Relaxed surfaces of Ca3LaH8 (Pm-3m)

Miller indices refer to the conventional cell with roughly a = 5.5 Å. A slab's termination, or an adsorbate's site, needn't be the most stable one. Unless it was free, the lattice is the bulk crystal's, which may come from another functional.

A (111) slab (12 Ca, 32 H and 4 La atoms), relaxed in r2SCAN:
48
Lattice="7.7553 0 0 3.8777 6.7163 0 0 0 26.7392" pbc="T T F"
H 1.914 1.105 7.789
H 5.841 1.105 7.789
H 3.878 4.506 7.789
H 7.755 4.478 7.86
La 3.878 2.239 8.678
Ca 7.755 2.237 8.66
Ca 5.815 5.598 8.66
Ca 9.696 5.598 8.66
H 0 0 9.395
H 5.829 3.365 9.415
H 9.682 3.365 9.415
H 7.755 6.702 9.415
H 3.878 2.239 10.968
H 7.755 2.273 10.967
H 5.846 5.58 10.967
H 9.664 5.58 10.967
La 0 0 11.791
Ca 5.824 3.363 11.8
Ca 9.686 3.363 11.8
Ca 7.755 6.707 11.8
H 7.755 4.478 12.545
H 1.972 1.139 12.577
H 5.783 1.139 12.577
H 3.878 4.439 12.577
H 0 0 14.194
H 3.878 0.039 14.162
H 1.972 3.339 14.162
H 5.783 3.339 14.162
Ca 1.931 1.115 14.94
Ca 5.824 1.115 14.94
Ca 3.878 4.487 14.94
La 7.755 4.478 14.948
H 3.878 2.239 15.771
H 7.755 2.204 15.772
H 5.787 5.614 15.772
H 9.724 5.614 15.772
H 1.927 1.112 17.324
H 5.829 1.112 17.324
H 3.878 4.492 17.324
H 7.755 4.478 17.344
La 3.878 2.239 18.061
Ca 7.755 2.24 18.08
Ca 5.818 5.596 18.08
Ca 9.693 5.596 18.08
H 0 0 18.879
H 5.841 3.372 18.95
H 9.67 3.372 18.95
H 7.755 6.688 18.95

A (221) slab (18 Ca, 48 H and 6 La atoms), relaxed in r2SCAN with the first 28 atoms held:
72
Lattice="7.7553 0 0 3.8777 11.633 0 0 0 26.6283" pbc="T T F"
H 1.961 3.892 11.497
H 5.795 3.892 11.497
H 3.878 9.701 11.517
H 7.755 9.716 11.476
Ca 5.816 10.987 11.948
Ca 9.694 10.987 11.948
H 3.878 0.639 12.38
H 7.755 0.624 12.421
H 5.795 6.448 12.4
H 9.716 6.448 12.4
Ca 3.878 7.755 12.862
La 7.755 7.755 12.862
H 7.755 3.239 13.345
H 3.878 3.253 13.304
H 5.795 9.062 13.324
H 9.716 9.062 13.324
Ca 1.939 4.524 13.776
Ca 5.816 4.524 13.776
H 3.878 5.809 14.207
H 7.755 5.795 14.249
H 5.795 11.618 14.228
H 9.716 11.618 14.228
La 3.878 1.293 14.69
Ca 7.755 1.293 14.69
H 3.878 8.423 15.132
H 1.917 2.6 15.152
H 5.838 2.6 15.152
H 7.755 8.409 15.173
H 3.878 10.913 7.75
H 7.755 10.864 7.829
Ca 1.951 0.519 8.433
Ca 5.804 0.519 8.433
H 3.878 1.746 8.712
H 7.755 1.787 8.683
H 5.832 7.715 8.725
H 9.678 7.715 8.725
La 3.878 9.03 9.309
Ca 7.755 8.989 9.267
H 3.878 4.644 9.735
H 7.755 4.62 9.695
H 5.844 10.308 9.697
H 9.667 10.308 9.697
Ca 5.817 5.831 10.175
Ca 9.694 5.831 10.175
H 1.967 1.276 10.558
H 5.788 1.276 10.558
H 3.878 7.104 10.628
H 7.755 7.111 10.576
Ca 3.878 2.63 10.956
La 7.755 2.58 11.013
Ca 5.847 9.674 15.658
Ca 9.664 9.674 15.658
H 1.93 5.143 16.03
H 5.825 5.143 16.03
H 3.878 10.972 16.099
H 7.755 10.967 16.083
La 3.878 6.453 16.432
Ca 7.755 6.442 16.454
H 3.878 2.02 16.967
H 7.755 1.957 16.953
H 5.857 7.669 16.959
H 9.654 7.669 16.959
Ca 1.946 3.264 17.367
Ca 5.809 3.264 17.367
H 7.755 4.511 17.84
H 3.878 4.535 17.942
H 5.868 10.493 17.99
H 9.643 10.493 17.99
La 7.755 0.101 18.227
Ca 3.878 0.156 18.178
H 1.95 1.42 18.873
H 5.806 1.42 18.873
